Relaxed surfaces of YClTl2Sb4O12 (R-3)

Miller indices refer to the conventional cell with roughly a = 5.3 Å, c = 39.6 Å. A slab's termination, or an adsorbate's site, needn't be the most stable one. Unless it was free, the lattice is the bulk crystal's, which may come from another functional.

A (0001) slab (4 Cl, 48 O, 16 Sb, 8 Tl and 4 Y atoms), relaxed in r2SCAN+rVV10 with the first 42 atoms held:
80
Lattice="5.259 0 0 0 9.1088 0 0 0 41.8148" pbc="T T F"
Y 2.629 1.518 14.279
Y 0 6.073 14.279
O 4.529 1.524 15.591
O 1.675 3.161 15.591
O 4.314 4.425 15.591
O 1.9 6.078 15.591
O 4.304 7.715 15.591
O 1.684 8.979 15.591
Sb 0 0 16.724
Sb 2.629 4.554 16.724
Sb 0 3.036 16.753
Sb 2.629 7.591 16.753
O 0.668 1.51 17.769
O 3.603 3.221 17.769
O 0.988 4.378 17.769
O 3.297 6.064 17.769
O 0.974 7.776 17.769
O 3.618 8.932 17.769
Tl 2.629 1.518 19.734
Tl 0 6.073 19.734
Cl 0 3.036 20.907
Cl 2.629 7.591 20.907
Tl 0 0 22.081
Tl 2.629 4.554 22.081
O 1.962 0.008 24.046
O 4.271 1.695 24.046
O 1.656 2.851 24.046
O 4.591 4.563 24.046
O 1.641 6.249 24.046
O 4.285 7.405 24.046
Sb 2.629 1.518 25.09
Sb 0 3.036 25.061
Sb 0 6.073 25.09
Sb 2.629 7.591 25.061
O 0.945 1.648 26.224
O 3.584 2.912 26.224
O 0.73 4.549 26.224
O 3.574 6.202 26.224
O 0.955 7.466 26.224
O 3.359 9.103 26.224
Y 0 0 27.536
Y 2.629 4.554 27.536
Cl 5.244 8.999 7.86
Tl 2.612 1.309 8.703
Tl 0.029 6.316 8.828
O 4.579 1.512 10.793
O 1.625 3.228 10.764
O 4.258 4.37 10.772
O 1.979 6.092 10.775
O 4.292 7.751 10.813
O 1.676 8.919 10.8
Sb 0.014 0.008 11.812
Sb 5.245 3.04 11.805
Sb 2.615 4.547 11.803
Sb 2.642 7.586 11.851
O 0.737 1.526 12.959
O 3.567 3.163 12.961
O 0.937 4.437 12.951
O 3.351 6.057 12.974
O 0.955 7.722 12.974
O 3.599 8.976 12.979
O 4.289 1.651 28.836
O 1.675 2.905 28.841
O 4.538 4.57 28.841
O 1.692 6.19 28.864
O 4.321 7.464 28.854
O 1.893 9.101 28.855
Sb 2.615 1.51 30.003
Sb 5.246 3.041 29.964
Sb 0.014 6.08 30.012
Sb 2.644 7.587 30.01
O 3.31 0.006 31.022
O 0.954 1.708 31.015
O 3.596 2.876 31.002
O 0.65 4.535 31.04
O 3.63 6.257 31.043
O 1.004 7.399 31.051
Tl 2.6 4.31 32.986
Tl 0.017 0.209 33.111
Cl 2.645 1.628 33.955
